Relaxed crystal structures

NbCuBe4 (F-43m), relaxed in r2SCAN:
{"group": "F-43m", "cell": {"a": 6.293}, "sites": [["Nb", "4a", 0, 0, 0], ["Cu", "4c", 0.25, 0.25, 0.25], ["Be", "16e", 0.629, 0.629, 0.629]]}

ScTiCuBe3 (R3m), relaxed in r2SCAN:
{"group": "R3m", "cell": {"a": 4.743, "c": 11.499}, "sites": [["Cu", "3a", 0, 0, 0], ["Sc", "3a", 0, 0, 0.3766], ["Ti", "3a", 0, 0, 0.6234], ["Be", "9b", 0.4975, 0.5025, 0.5009]]}

CuBeSi (F-43m), relaxed in r2SCAN:
{"group": "F-43m", "cell": {"a": 5.31}, "sites": [["Cu", "4a", 0, 0, 0], ["Be", "4c", 0.25, 0.25, 0.25], ["Si", "4d", 0.75, 0.75, 0.75]]}

CuBeSi (P4/nmm), relaxed in r2SCAN:
{"group": "P4/nmm", "origin": 2, "cell": {"a": 3.552, "c": 5.493}, "sites": [["Cu", "2c", 0.25, 0.25, 0.2767], ["Be", "2a", 0.75, 0.25, 0], ["Si", "2c", 0.25, 0.25, 0.7039]]}

CuBe2AlB2 (P-4m2), relaxed in r2SCAN:
{"group": "P-4m2", "cell": {"a": 3.46, "c": 4.889}, "sites": [["Al", "1a", 0, 0, 0], ["Cu", "1b", 0.5, 0.5, 0], ["Be", "1c", 0.5, 0.5, 0.5], ["Be", "1d", 0, 0, 0.5], ["B", "2g", 0, 0.5, 0.275]]}
